Relaxed structures from a DFT study of interstitial H near the interface of amorphous HfO2 on amorphous In2O3

They can include metastable forms and reference structures, such as a clean host or a free molecule. Learned potentials proposed many of the starting structures, and made any amorphous part.

A periodic cell (HHf40In52O158, charge -1), relaxed in r2SCAN:
251
Lattice="11 0 0 0 11 0 0 0 26.2338" pbc="T T T"
O 10.868 9.464 0.003
O 9.519 7.115 0.227
Hf 7.724 8.109 0.203
O 5.831 9.449 0.245
Hf 5.61 5.451 0.314
O 10.979 4.541 0.387
In 1.806 5.66 0.521
O 3.909 6.418 0.472
In 9.813 0.217 0.629
O 1.041 0.789 0.589
O 7.702 0.883 0.736
O 2.696 3.656 0.977
O 2.778 9.649 1.126
In 5.699 0.326 1.391
In 0.743 2.885 1.433
In 4.308 8.261 1.363
O 3.745 1.248 1.59
O 6.531 7.114 1.579
O 8.661 9.37 1.614
O 9.885 1.96 1.9
In 10.736 8.301 1.899
In 7.897 2.849 2.041
O 1.51 7.183 2.034
O 5.531 4.59 2.094
In 2.11 0.108 2.502
O 6.062 2.004 2.625
In 4.158 3.044 2.697
O 0.958 4.7 2.875
O 8.14 4.673 3.139
O 0.236 10.091 3.121
O 5.611 10.144 3.205
O 1.345 1.926 3.306
O 4.327 7.417 3.322
In 7.533 9.239 3.315
In 6.315 6.005 3.451
In 10.101 5.323 3.58
O 9.806 7.389 3.566
In 2.379 6.373 3.726
In 10.258 1.422 3.953
O 8.217 1.97 4.05
O 3.459 4.499 4.148
O 6.98 7.674 4.464
O 2.733 10.538 4.526
In 6.309 0.952 4.58
O 4.338 2.02 4.65
In 1.517 3.606 4.667
O 10.365 3.426 4.768
In 4.277 9.005 4.811
O 7.868 10.479 4.923
O 2.319 7.94 5.131
In 0.814 9.541 5.132
In 8.177 3.662 5.343
O 6.317 5.087 5.415
O 1.181 5.605 5.522
O 9.155 5.498 5.648
In 8.759 7.494 5.566
O 10.739 0.506 5.731
In 4.751 3.746 5.822
In 3.231 0.897 6.155
O 6.689 2.439 6.195
O 10.099 8.851 6.241
O 5.139 10.742 6.184
O 1.863 2.618 6.436
In 9.006 10.576 6.647
O 4.57 7.981 6.662
H 1.351 9.294 6.908
In 10.699 4.946 6.962
In 2.531 6.779 6.966
O 4.087 5.248 7.215
In 5.919 6.365 7.225
O 7.482 7.866 7.194
O 4.257 2.415 7.481
O 9.704 3.115 7.522
In 0.366 1.642 7.581
O 2.041 0.203 7.754
In 6.036 1.407 7.876
In 5.723 9.37 7.883
O 1.488 5.001 8.108
O 7.442 10.793 8.087
O 10.06 6.444 8.289
O 10.187 0.084 8.39
In 2.95 3.66 8.524
O 7.257 5.168 8.619
In 0.48 9.289 8.581
O 1.755 7.624 8.704
O 4.764 0.008 9.056
In 8.273 7.188 9.059
O 5.894 7.683 9.135
In 8.725 3.541 9.367
O 1.5 2.274 9.453
O 6.662 2.397 9.623
In 2.704 0.466 9.706
In 0.669 6.063 9.7
O 9.626 8.852 9.674
In 8.688 10.811 9.973
O 4.038 4.237 10.168
In 6.035 4.471 10.2
O 10.377 4.479 10.191
O 1.397 10.02 10.455
O 9.361 1.826 10.649
In 5.636 0.828 10.883
O 6.725 10.007 10.884
In 0.355 2.919 11.131
O 7.94 7.318 11.165
In 5.693 8.022 11.18
O 7.816 4.258 11.339
O 3.601 7.451 11.305
O 3.664 1.169 11.424
O 0.491 7.156 11.462
O 1.701 4.71 11.604
O 5.749 5.912 11.743
In 9.717 8.274 11.785
In 2.015 8.614 11.855
In 3.669 5.436 11.961
O 9.077 10.295 12.047
In 8.306 2.592 12.448
O 6.758 1.202 12.54
In 7.679 5.885 12.731
O 0.969 1.595 12.768
O 10.238 3.686 12.938
In 0.218 5.524 12.929
In 3.036 2.295 13.087
O 4.488 3.724 13.124
O 5.851 8.676 13.214
In 7.227 10.254 13.207
In 10.523 0.009 13.314
O 0.22 9.055 13.301
O 9.507 6.813 13.403
O 3.13 9.095 13.562
O 9.28 1.559 14.036
O 7.222 3.502 14.197
O 3.993 6.1 14.176
O 1.638 3.901 14.259
O 3.649 1.041 14.632
Hf 0.133 2.658 14.629
O 6.737 6.038 14.582
O 0.785 6.428 14.742
Hf 4.531 8.109 14.716
O 8.74 9.294 14.68
Hf 5.42 4.342 14.806
In 2.252 10.448 14.832
Hf 10.451 8.038 15.113
O 6.898 0.359 15.158
O 0.505 0.548 15.159
Hf 2.443 5.515 15.521
Hf 7.942 2.212 15.624
O 9.694 3.642 15.674
O 1.209 8.834 15.719
O 3.615 3.874 15.947
O 6.172 8.436 15.866
O 3.865 9.767 16.092
Hf 4.935 0.634 16.197
O 5.908 2.612 16.272
O 9.244 6.549 16.27
O 3.351 7.191 16.343
Hf 7.159 6.85 16.444
Hf 8.086 10.08 16.479
O 9.139 0.838 16.605
O 0.897 2.452 16.628
O 5.712 5.376 16.712
O 10.061 9.395 16.897
Hf 9.402 4.755 17.292
Hf 0.09 0.76 17.403
O 1.743 5.067 17.37
Hf 2.28 8.53 17.38
O 8.046 3.243 17.484
O 6.256 10.729 17.488
O 3.672 1.18 17.639
Hf 2.579 3.133 17.646
O 7.857 8.38 17.762
O 1.531 10.424 17.874
Hf 6.246 3.995 17.999
O 0.666 7.493 18.13
O 7.657 5.627 18.246
O 4.407 3.452 18.559
O 10.614 4.459 18.792
Hf 9.923 8.624 18.797
O 8.489 10.384 18.824
O 10.083 1.56 19.045
O 1.502 1.673 18.967
Hf 6.58 9.675 19.12
O 3.171 9.046 19.2
Hf 2.929 0.158 19.368
Hf 1.215 5.83 19.362
O 5.845 7.837 19.355
O 2.135 3.896 19.634
O 3.155 6.272 19.568
O 9.076 7.185 19.894
O 4.967 10.707 19.918
Hf 0.244 2.927 20.13
O 6.149 4.457 20.084
Hf 7.157 6.397 20.2
O 10.513 9.892 20.24
Hf 8.945 0.595 20.429
Hf 4.099 3.661 20.525
Hf 4.036 7.676 20.498
O 7.206 1.787 20.592
O 0.528 7.408 20.649
O 3.678 1.698 20.778
O 7.19 10.234 21.057
O 0.292 4.903 21.184
O 1.934 10.747 21.212
O 9.58 2.485 21.345
O 8.438 5.126 21.281
Hf 5.625 0.765 21.538
O 5.487 6.641 21.484
Hf 0.86 9.088 21.722
Hf 7.456 3.481 21.822
Hf 9.913 6.52 21.825
O 1.092 2.459 21.989
O 3.196 4.707 21.979
O 7.806 7.589 21.978
O 2.802 8.063 22.04
O 5.377 2.84 22.151
O 9.33 0.112 22.373
O 10.023 8.515 22.626
O 4.256 10.921 22.733
Hf 2.461 1.046 22.827
Hf 8.052 9.546 22.876
Hf 1.32 4.431 23.014
O 6.463 4.775 23.182
O 0.667 6.452 23.2
Hf 10.223 1.781 23.29
Hf 6.483 6.797 23.354
O 6.788 0.312 23.519
O 8.202 2.769 23.515
Hf 4.446 4.381 23.609
O 6.154 8.827 23.612
O 0.801 0.599 23.828
O 2.994 2.804 23.81
O 1.169 9.037 23.812
O 9.228 6.265 23.868
O 4.559 6.422 23.931
O 10.748 3.652 23.992
Hf 2.634 7.3 23.997
O 2.501 5.211 24.506
Hf 5.028 10.286 24.533
Hf 10.481 7.859 24.667
O 8.583 8.992 24.781
O 3.126 0.406 24.868
O 3.535 8.89 24.924
O 9.347 1.116 25.025
Hf 7.417 1.765 25.103
In 9.391 4.753 25.323
O 6.9 6.54 25.372
O 4.989 3.849 25.491
O 5.471 1.107 25.578
O 1.286 7.363 25.591
Hf 1.779 10.065 25.582
In 3.535 2.221 25.874
O 7.813 3.616 26.191

A periodic cell (HHf40In52O158, charge -1), relaxed in r2SCAN:
251
Lattice="11 0 0 0 11 0 0 0 26.2338" pbc="T T T"
O 5.783 9.457 0.25
Hf 5.551 5.523 0.301
O 9.534 7.129 0.254
Hf 7.721 8.124 0.262
O 10.978 4.527 0.364
O 3.831 6.425 0.521
O 7.726 0.63 0.601
O 1.01 0.852 0.585
In 1.772 5.654 0.601
In 9.823 0.234 0.672
O 2.682 3.646 1.016
O 2.766 9.702 1.11
In 5.742 0.309 1.385
In 4.254 8.276 1.383
In 0.676 2.896 1.452
O 6.364 7.202 1.544
O 3.779 1.263 1.625
O 8.69 9.246 1.71
O 9.748 2.033 1.938
In 10.749 8.299 1.911
In 7.874 3.226 2.028
O 5.649 4.635 2.096
O 1.562 7.239 2.062
In 2.083 0.183 2.466
O 6.164 2.064 2.452
In 4.223 3.107 2.639
O 8.319 5.181 2.68
O 0.948 4.763 2.883
O 0.265 10.107 3.01
O 1.226 1.943 3.308
O 5.728 10.29 3.331
In 6.481 6.104 3.423
O 4.302 7.526 3.393
In 7.662 9.436 3.476
In 10.117 5.407 3.658
In 2.376 6.47 3.796
O 10.195 7.54 3.868
In 10.009 1.606 4.012
O 8.093 2.708 4.09
O 3.494 4.523 4.121
O 8.323 0.168 4.399
In 6.434 1.228 4.446
O 7.229 7.715 4.439
O 2.712 10.599 4.503
O 4.418 2.056 4.605
In 1.576 3.596 4.615
In 4.306 9.1 4.842
O 10.469 3.537 4.924
In 0.805 9.579 4.981
O 2.301 8.083 5.258
O 6.364 5.097 5.412
O 1.357 5.614 5.559
O 10.737 0.55 5.675
O 9.209 5.597 5.678
In 8.985 7.63 5.728
In 4.76 3.763 5.803
In 8.183 3.789 5.83
H 7.99 9.382 5.808
In 3.245 0.875 6.133
O 5.139 10.703 6.215
O 6.689 2.402 6.297
O 1.88 2.572 6.421
O 10.523 8.929 6.532
O 4.626 7.931 6.639
In 9.024 10.61 6.583
In 10.811 4.931 6.92
In 2.627 6.784 6.982
O 4.138 5.2 7.246
In 5.958 6.324 7.231
O 7.552 7.704 7.265
In 0.361 1.591 7.51
O 4.225 2.349 7.461
O 9.625 3.151 7.491
O 1.913 10.924 7.631
In 5.987 1.326 7.902
In 5.734 9.316 7.91
O 1.545 4.996 8.135
O 7.417 10.753 8.1
O 10.092 6.403 8.27
O 10.115 0.134 8.375
In 2.962 3.607 8.533
In 0.4 9.299 8.548
O 7.278 5.055 8.614
O 1.715 7.694 8.597
In 8.304 7.088 9.108
O 5.864 7.619 9.14
O 4.697 10.931 9.057
O 1.494 2.173 9.369
In 8.733 3.494 9.404
In 2.659 0.353 9.629
O 6.61 2.322 9.657
In 0.688 6.07 9.679
O 9.589 8.831 9.677
In 8.635 10.781 9.97
O 10.428 4.418 10.134
O 4.032 4.184 10.179
In 6.03 4.401 10.21
O 1.346 9.974 10.45
O 9.349 1.79 10.657
In 5.575 0.776 10.905
O 6.676 9.963 10.877
In 0.371 2.865 11.113
O 7.938 7.268 11.176
In 5.668 7.974 11.18
O 7.825 4.222 11.341
O 3.567 7.4 11.285
O 3.593 1.127 11.375
O 0.482 7.119 11.445
O 1.7 4.663 11.596
O 5.743 5.864 11.736
In 9.709 8.248 11.791
In 2 8.586 11.861
In 3.664 5.391 11.974
O 9.05 10.263 12.046
O 6.736 1.153 12.539
In 8.29 2.545 12.457
In 7.672 5.844 12.747
O 0.957 1.557 12.755
O 10.235 3.647 12.922
In 0.218 5.481 12.924
In 3.03 2.244 13.073
O 4.485 3.674 13.126
O 5.847 8.621 13.211
In 7.211 10.211 13.218
O 0.217 9.019 13.29
In 10.504 10.968 13.32
O 9.508 6.776 13.398
O 3.132 9.06 13.556
O 9.274 1.525 14.037
O 7.218 3.458 14.196
O 3.988 6.06 14.174
O 1.633 3.868 14.253
O 3.655 0.997 14.62
Hf 0.129 2.625 14.624
O 6.731 5.993 14.59
O 0.785 6.393 14.734
Hf 4.526 8.07 14.725
O 8.748 9.265 14.677
Hf 5.414 4.295 14.816
In 2.252 10.411 14.834
O 0.506 0.516 15.149
Hf 10.45 8 15.124
O 6.901 0.321 15.16
Hf 2.438 5.477 15.526
Hf 7.943 2.175 15.632
O 9.693 3.605 15.675
O 1.21 8.798 15.72
O 3.613 3.837 15.946
O 6.173 8.396 15.86
O 3.866 9.729 16.091
Hf 4.935 0.599 16.202
O 5.908 2.576 16.274
O 9.24 6.511 16.268
O 3.348 7.155 16.342
Hf 7.158 6.812 16.456
Hf 8.089 10.042 16.488
O 9.145 0.8 16.605
O 0.905 2.419 16.622
O 5.711 5.337 16.721
O 10.056 9.339 16.9
Hf 9.4 4.72 17.299
Hf 0.098 0.736 17.409
O 1.749 5.034 17.374
Hf 2.282 8.498 17.391
O 8.046 3.207 17.489
O 6.257 10.692 17.49
O 3.672 1.144 17.638
Hf 2.584 3.1 17.657
O 7.845 8.344 17.766
O 1.53 10.389 17.879
Hf 6.25 3.965 18.015
O 0.67 7.461 18.134
O 7.66 5.594 18.257
O 4.412 3.413 18.567
O 10.619 4.428 18.79
Hf 9.93 8.594 18.817
O 8.495 10.348 18.825
O 10.091 1.527 19.042
O 1.509 1.644 18.966
Hf 6.583 9.643 19.129
O 3.178 9.014 19.208
Hf 2.934 0.123 19.382
Hf 1.219 5.803 19.374
O 5.845 7.807 19.382
O 2.143 3.869 19.64
O 3.156 6.25 19.58
O 9.07 7.162 19.904
O 4.972 10.682 19.922
Hf 0.249 2.899 20.135
O 6.143 4.44 20.093
Hf 7.152 6.371 20.229
O 10.515 9.87 20.252
Hf 8.952 0.566 20.436
Hf 4.106 3.633 20.538
Hf 4.038 7.644 20.529
O 7.211 1.76 20.593
O 0.523 7.393 20.652
O 3.679 1.668 20.788
O 7.197 10.206 21.06
O 0.301 4.885 21.177
O 1.942 10.713 21.216
O 9.594 2.453 21.334
O 8.442 5.099 21.296
Hf 5.636 0.735 21.548
O 5.487 6.619 21.527
Hf 0.861 9.063 21.742
Hf 7.46 3.449 21.837
Hf 9.913 6.5 21.841
O 1.107 2.438 21.989
O 3.218 4.694 21.986
O 7.807 7.563 21.989
O 2.8 8.024 22.067
O 5.384 2.81 22.155
O 9.33 0.088 22.383
O 10.019 8.497 22.64
O 4.26 10.896 22.738
Hf 2.484 1.034 22.826
Hf 8.047 9.523 22.892
Hf 1.329 4.418 23.016
O 6.473 4.744 23.203
O 0.654 6.425 23.206
Hf 10.241 1.755 23.292
Hf 6.521 6.767 23.398
O 6.79 0.27 23.519
O 8.212 2.701 23.493
Hf 4.452 4.362 23.634
O 6.147 8.794 23.627
O 0.826 0.554 23.817
O 3.001 2.79 23.819
O 1.164 8.996 23.83
O 9.202 6.256 23.876
O 10.743 3.644 23.968
O 4.598 6.395 24.029
Hf 2.629 7.271 24.036
O 2.509 5.193 24.498
Hf 5.03 10.27 24.554
Hf 10.467 7.85 24.696
O 8.557 8.963 24.801
O 3.135 0.408 24.875
O 3.515 8.883 24.933
O 9.421 1.141 25.04
Hf 7.448 1.699 25.115
In 9.389 4.731 25.304
O 6.947 6.508 25.418
O 4.96 3.869 25.536
O 5.472 1.116 25.573
O 1.263 7.316 25.611
Hf 1.765 10.081 25.557
In 3.535 2.218 25.894
O 7.835 3.551 26.135
O 10.867 9.482 26.23

A periodic cell (HHf40In52O158, charge -1), relaxed in r2SCAN:
251
Lattice="11 0 0 0 11 0 0 0 26.2338" pbc="T T T"
Hf 7.692 8.209 0.201
O 5.829 9.507 0.21
Hf 5.532 5.513 0.324
O 9.486 7.19 0.262
O 10.99 4.576 0.424
In 9.803 0.255 0.615
O 1.069 0.823 0.582
O 3.853 6.488 0.558
O 7.708 0.989 0.731
In 1.769 5.735 0.659
O 2.742 3.682 0.97
O 2.801 9.671 1.113
In 5.758 0.359 1.39
In 0.795 2.907 1.423
In 4.356 8.327 1.468
O 8.589 9.531 1.527
O 3.799 1.272 1.603
O 6.472 7.293 1.692
O 9.92 1.998 1.889
In 10.579 8.394 1.937
In 7.946 2.897 2.036
O 5.628 4.633 2.091
O 1.326 7.281 2.096
In 2.139 0.122 2.473
O 6.128 2.033 2.658
In 4.229 3.065 2.703
O 1.092 4.719 2.877
O 8.313 4.778 2.959
O 0.205 10.17 3.121
O 5.648 10.121 3.165
O 1.378 1.923 3.3
In 7.491 9.056 3.32
O 4.07 7.507 3.387
In 6.551 5.931 3.466
O 9.204 7.775 3.499
In 10.177 5.374 3.605
In 2.191 6.514 3.849
In 10.307 1.442 3.92
O 8.281 2.024 4.099
O 3.573 4.432 4.187
H 0.092 6.786 4.289
O 2.718 10.514 4.499
In 6.381 0.905 4.56
O 4.406 1.906 4.67
In 1.641 3.573 4.66
O 6.749 7.597 4.668
O 10.474 3.467 4.781
In 4.295 8.95 4.894
O 7.88 10.389 4.928
In 0.832 9.616 5.11
O 6.475 4.897 5.404
O 2.232 8.053 5.409
In 8.337 3.557 5.571
In 8.831 7.547 5.587
O 10.703 0.476 5.707
O 1.501 5.474 5.688
O 9.2 5.522 5.696
In 4.827 3.642 5.821
In 3.238 0.8 6.138
O 5.106 10.579 6.195
O 6.748 2.298 6.255
O 1.867 2.484 6.432
O 10.325 8.857 6.441
O 4.6 7.83 6.728
In 8.982 10.534 6.653
In 10.809 4.983 6.971
In 6.07 6.288 7.076
In 2.7 6.687 7.075
O 7.584 7.867 7.219
O 4.259 5.11 7.282
O 9.684 3.123 7.439
In 0.342 1.567 7.535
O 4.23 2.26 7.485
O 1.876 10.829 7.601
In 6.024 1.307 7.904
In 5.732 9.266 7.914
O 7.417 10.707 8.107
O 1.582 4.965 8.204
O 10.106 6.424 8.338
O 10.129 0.073 8.392
In 2.998 3.56 8.542
O 7.311 5.108 8.586
O 1.704 7.658 8.624
In 0.373 9.227 8.568
O 4.711 10.894 9.042
In 8.283 7.127 9.1
O 5.981 7.596 9.156
In 8.724 3.486 9.34
O 1.515 2.117 9.37
In 2.665 0.294 9.599
O 6.633 2.342 9.624
In 0.708 6.028 9.742
O 9.576 8.825 9.706
In 8.64 10.773 9.997
O 10.44 4.354 10.065
O 4.056 4.13 10.208
In 6.041 4.464 10.155
O 1.342 9.949 10.448
O 9.342 1.779 10.629
In 5.583 0.788 10.884
O 6.69 9.98 10.882
In 0.368 2.846 11.096
O 7.941 7.268 11.206
In 5.698 7.97 11.191
O 7.832 4.234 11.296
O 3.585 7.402 11.271
O 3.598 1.083 11.35
O 0.479 7.121 11.479
O 1.688 4.686 11.568
O 5.746 5.858 11.744
In 9.704 8.242 11.823
In 2.008 8.578 11.865
In 3.668 5.386 11.964
O 9.05 10.267 12.065
In 8.289 2.564 12.42
O 6.729 1.18 12.524
O 0.968 1.574 12.755
In 7.685 5.818 12.754
O 10.231 3.656 12.89
In 3.046 2.217 13.028
In 0.232 5.481 12.962
O 4.452 3.681 13.138
O 5.837 8.654 13.21
In 7.203 10.238 13.219
O 0.214 9.034 13.304
In 10.492 10.978 13.341
O 9.511 6.769 13.425
O 3.124 9.067 13.558
O 9.268 1.555 14.02
O 7.216 3.505 14.163
O 3.99 6.079 14.175
O 1.59 3.938 14.252
O 3.651 1.011 14.606
Hf 0.125 2.65 14.615
O 6.726 6.028 14.589
O 0.792 6.444 14.749
Hf 4.527 8.091 14.726
O 8.747 9.292 14.682
Hf 5.401 4.328 14.81
In 2.248 10.428 14.83
O 6.897 0.356 15.149
O 0.506 0.543 15.148
Hf 10.45 8.027 15.133
Hf 2.435 5.512 15.532
Hf 7.937 2.216 15.607
O 9.687 3.643 15.654
O 1.207 8.834 15.732
O 3.597 3.863 15.941
O 6.17 8.43 15.861
O 3.866 9.76 16.088
Hf 4.928 0.63 16.195
O 5.902 2.615 16.248
O 9.241 6.545 16.276
O 3.347 7.189 16.344
Hf 7.155 6.845 16.451
Hf 8.088 10.084 16.484
O 9.139 0.846 16.589
O 0.894 2.449 16.614
O 5.701 5.37 16.715
O 10.059 9.398 16.903
Hf 9.398 4.748 17.289
Hf 0.09 0.762 17.404
O 1.738 5.067 17.375
Hf 2.28 8.53 17.396
O 8.037 3.242 17.468
O 6.252 10.732 17.479
O 3.666 1.18 17.628
Hf 2.573 3.132 17.651
O 7.848 8.381 17.758
O 1.532 10.424 17.878
Hf 6.245 4 18.007
O 0.662 7.497 18.134
O 7.656 5.626 18.25
O 4.405 3.45 18.557
O 10.609 4.462 18.788
Hf 9.923 8.63 18.81
O 8.484 10.392 18.811
O 10.084 1.568 19.033
O 1.501 1.679 18.96
Hf 6.573 9.68 19.118
O 3.175 9.053 19.209
Hf 2.929 0.162 19.379
Hf 1.208 5.838 19.374
O 5.839 7.842 19.366
O 2.134 3.903 19.634
O 3.146 6.29 19.569
O 9.06 7.203 19.902
O 4.969 10.722 19.912
Hf 0.244 2.935 20.131
O 6.137 4.478 20.085
Hf 7.148 6.412 20.221
O 10.506 9.906 20.242
Hf 8.942 0.606 20.42
Hf 4.096 3.665 20.527
Hf 4.031 7.68 20.521
O 7.204 1.801 20.578
O 0.511 7.424 20.653
O 3.669 1.706 20.78
O 7.194 10.24 21.043
O 0.291 4.917 21.179
O 1.928 10.753 21.21
O 9.584 2.493 21.331
O 8.438 5.137 21.285
Hf 5.631 0.775 21.545
O 5.487 6.666 21.517
Hf 0.855 9.099 21.736
Hf 7.45 3.493 21.816
Hf 9.903 6.538 21.844
O 1.094 2.476 21.989
O 3.203 4.725 21.97
O 7.807 7.593 21.991
O 5.38 2.851 22.145
O 2.785 8.058 22.051
O 9.326 0.127 22.363
O 10.017 8.531 22.636
O 4.246 10.928 22.718
Hf 2.466 1.064 22.827
Hf 8.044 9.565 22.869
Hf 1.32 4.45 23.02
O 6.464 4.789 23.187
O 0.636 6.454 23.21
Hf 10.224 1.794 23.282
Hf 6.507 6.804 23.396
O 6.773 0.33 23.484
O 8.212 2.781 23.49
Hf 4.439 4.407 23.614
O 6.156 8.838 23.614
O 0.801 0.606 23.816
O 3.009 2.818 23.808
O 1.16 9.037 23.825
O 9.188 6.296 23.899
O 10.752 3.663 24.003
O 4.578 6.439 23.988
Hf 2.627 7.306 24.023
O 2.515 5.226 24.483
Hf 5.024 10.305 24.529
Hf 10.471 7.891 24.696
O 8.573 9.027 24.775
O 3.13 0.428 24.864
O 3.527 8.914 24.904
O 9.337 1.124 25.003
Hf 7.417 1.817 25.094
In 9.417 4.779 25.342
O 6.861 6.584 25.445
O 4.997 3.898 25.505
O 5.479 1.143 25.558
O 1.274 7.352 25.602
Hf 1.787 10.081 25.583
In 3.553 2.238 25.877
O 7.855 3.628 26.162
O 10.873 9.505 26.225

A periodic cell (HHf40In52O158, charge -1), relaxed in r2SCAN:
251
Lattice="11 0 0 0 11 0 0 0 26.2338" pbc="T T T"
O 9.53 7.096 0.22
Hf 7.729 8.114 0.204
O 5.858 9.448 0.238
O 0.03 4.523 0.375
Hf 5.636 5.435 0.357
In 1.828 5.654 0.505
O 3.934 6.404 0.506
In 9.842 0.217 0.602
O 1.07 0.788 0.573
O 7.737 0.867 0.72
O 2.741 3.643 1.002
O 2.773 9.633 1.099
In 4.33 8.279 1.319
In 5.757 0.328 1.396
In 0.772 2.887 1.458
O 3.787 1.216 1.603
O 6.57 7.118 1.619
O 8.705 9.327 1.624
O 9.914 1.94 1.889
In 10.74 8.283 1.895
O 1.505 7.168 2.041
In 7.954 2.856 2.055
O 5.551 4.612 2.156
In 2.141 0.08 2.48
O 6.101 2.026 2.612
In 4.182 3.038 2.717
O 1.028 4.682 2.898
O 8.303 4.715 3.025
O 0.25 10.084 3.096
O 5.744 10.164 3.231
O 1.376 1.867 3.309
O 4.278 7.568 3.324
In 7.633 9.168 3.362
In 6.586 5.925 3.454
In 10.19 5.311 3.719
In 2.528 6.385 3.652
O 9.915 7.434 3.713
In 10.264 1.33 3.92
O 8.234 1.955 4.065
O 3.432 4.51 4.25
O 7.085 7.613 4.549
O 2.754 10.375 4.538
In 6.366 0.943 4.566
O 4.324 1.984 4.635
O 10.389 3.335 4.722
In 1.52 3.537 4.663
In 4.49 9.069 4.793
O 7.981 10.432 4.949
In 0.854 9.489 5.085
O 6.385 4.989 5.37
O 2.085 7.667 5.366
In 8.311 3.52 5.52
O 0.72 5.521 5.469
H 1.067 6.448 5.569
O 10.771 0.407 5.697
In 8.951 7.497 5.676
In 4.793 3.7 5.835
O 9.092 5.45 5.83
In 3.223 0.825 6.134
O 6.669 2.389 6.207
O 5.18 10.715 6.161
O 1.847 2.567 6.454
O 10.408 8.831 6.507
O 4.689 7.954 6.619
In 9.037 10.509 6.699
In 6.132 6.311 7.091
In 2.886 6.883 7.241
O 7.61 7.921 7.233
In 10.607 4.913 7.265
O 4.274 5.218 7.291
O 9.579 3.002 7.405
In 0.344 1.554 7.522
O 4.209 2.328 7.468
O 1.914 10.865 7.596
In 6.009 1.35 7.866
In 5.792 9.322 7.928
O 1.637 5.149 8.023
O 7.441 10.775 8.117
O 10.16 0.077 8.429
O 10.16 6.607 8.408
In 2.945 3.624 8.511
O 7.342 5.152 8.591
In 0.351 9.228 8.632
O 1.821 7.775 8.759
O 4.718 10.929 9.01
In 8.275 7.172 9.144
O 5.935 7.605 9.139
In 8.654 3.405 9.328
O 1.528 2.162 9.352
In 2.662 0.319 9.59
O 6.619 2.388 9.602
O 10.515 4.298 9.708
In 0.802 6.074 9.754
O 9.544 8.875 9.759
In 8.629 10.806 10.016
In 6.029 4.517 10.135
O 4.029 4.196 10.175
O 1.3 10.031 10.501
O 9.349 1.798 10.662
In 5.592 0.8 10.85
O 6.672 9.982 10.883
In 0.349 2.911 11.036
O 7.905 7.309 11.237
In 5.677 7.99 11.196
O 3.612 1.071 11.34
O 7.855 4.273 11.266
O 3.567 7.419 11.29
O 1.633 4.763 11.479
O 0.452 7.168 11.485
O 5.734 5.869 11.752
In 9.675 8.28 11.855
In 1.996 8.619 11.859
In 3.65 5.403 11.955
O 9.02 10.307 12.1
In 8.264 2.599 12.417
O 6.712 1.208 12.51
O 0.98 1.652 12.729
O 10.229 3.711 12.808
In 7.677 5.834 12.758
In 3.075 2.194 12.996
In 0.229 5.537 12.977
O 4.415 3.711 13.132
In 10.543 0.064 13.24
O 5.812 8.681 13.224
In 7.177 10.265 13.224
O 0.179 9.085 13.324
O 9.497 6.793 13.439
O 3.099 9.091 13.567
O 9.278 1.607 14.003
O 7.195 3.546 14.146
O 1.551 4.028 14.226
O 3.98 6.1 14.181
O 3.651 1.032 14.607
Hf 0.12 2.698 14.59
O 6.714 6.061 14.59
Hf 4.508 8.115 14.727
O 8.681 9.258 14.72
Hf 5.377 4.367 14.803
O 0.785 6.506 14.759
In 2.232 10.459 14.831
O 6.891 0.393 15.146
O 0.496 0.588 15.111
Hf 10.433 8.077 15.133
Hf 2.415 5.548 15.53
Hf 7.931 2.253 15.586
O 9.681 3.696 15.621
O 1.19 8.878 15.741
O 3.573 3.889 15.93
O 6.12 8.445 15.896
O 3.845 9.793 16.095
Hf 4.921 0.652 16.192
O 5.892 2.648 16.238
O 9.244 6.582 16.288
O 3.327 7.215 16.348
Hf 7.146 6.878 16.441
Hf 8.081 10.125 16.483
O 9.127 0.891 16.577
O 0.882 2.48 16.592
O 5.687 5.398 16.709
O 10.065 9.476 16.91
Hf 9.399 4.78 17.275
Hf 0.076 0.783 17.38
O 8.036 3.275 17.444
O 1.719 5.09 17.373
Hf 2.268 8.561 17.39
O 6.245 10.757 17.478
O 3.664 1.211 17.626
Hf 2.56 3.157 17.64
O 7.859 8.414 17.753
O 1.527 10.458 17.877
Hf 6.236 4.02 17.988
O 0.649 7.525 18.133
O 7.647 5.648 18.235
O 4.393 3.482 18.547
O 10.599 4.476 18.787
Hf 9.908 8.652 18.792
O 8.471 10.422 18.815
O 1.495 1.708 18.944
O 10.082 1.573 19.032
Hf 6.57 9.7 19.113
O 3.171 9.077 19.202
O 5.844 7.858 19.348
Hf 2.923 0.187 19.364
Hf 1.201 5.853 19.364
O 2.127 3.923 19.634
O 3.141 6.301 19.559
O 9.068 7.208 19.89
O 4.965 10.742 19.904
Hf 0.238 2.948 20.123
O 6.142 4.476 20.074
Hf 7.153 6.416 20.198
O 10.497 9.91 20.238
Hf 8.943 0.614 20.425
Hf 4.094 3.684 20.519
Hf 4.035 7.695 20.492
O 7.205 1.806 20.586
O 0.522 7.426 20.655
O 3.669 1.722 20.774
O 7.185 10.246 21.053
O 0.285 4.921 21.18
O 1.926 10.772 21.199
O 9.582 2.5 21.333
O 8.434 5.142 21.273
Hf 5.627 0.784 21.533
O 5.488 6.664 21.479
Hf 0.856 9.11 21.716
Hf 7.45 3.498 21.82
Hf 9.905 6.537 21.827
O 1.094 2.482 21.984
O 3.197 4.723 21.981
O 7.807 7.598 21.981
O 2.799 8.084 22.028
O 5.375 2.856 22.144
O 9.328 0.128 22.369
O 10.024 8.532 22.626
O 4.258 10.93 22.72
Hf 2.467 1.068 22.82
Hf 8.052 9.559 22.874
Hf 1.316 4.447 23.012
O 6.459 4.788 23.18
O 0.665 6.464 23.199
Hf 10.227 1.8 23.28
Hf 6.482 6.808 23.359
O 6.787 0.322 23.511
O 8.197 2.768 23.499
Hf 4.444 4.393 23.62
O 6.158 8.838 23.607
O 0.807 0.611 23.813
O 3.002 2.814 23.818
O 1.177 9.046 23.801
O 9.225 6.277 23.869
O 4.553 6.439 23.916
O 10.739 3.674 23.982
Hf 2.637 7.314 23.983
O 2.505 5.222 24.507
Hf 5.038 10.304 24.52
Hf 10.49 7.867 24.663
O 8.585 8.995 24.782
O 3.14 0.413 24.855
O 3.549 8.896 24.915
O 9.361 1.135 25.012
Hf 7.432 1.783 25.105
In 9.413 4.786 25.356
O 6.883 6.55 25.388
O 5.002 3.865 25.502
O 5.49 1.113 25.58
O 1.301 7.37 25.587
Hf 1.786 10.075 25.566
In 3.556 2.211 25.889
O 7.824 3.626 26.191
O 10.876 9.461 26.216
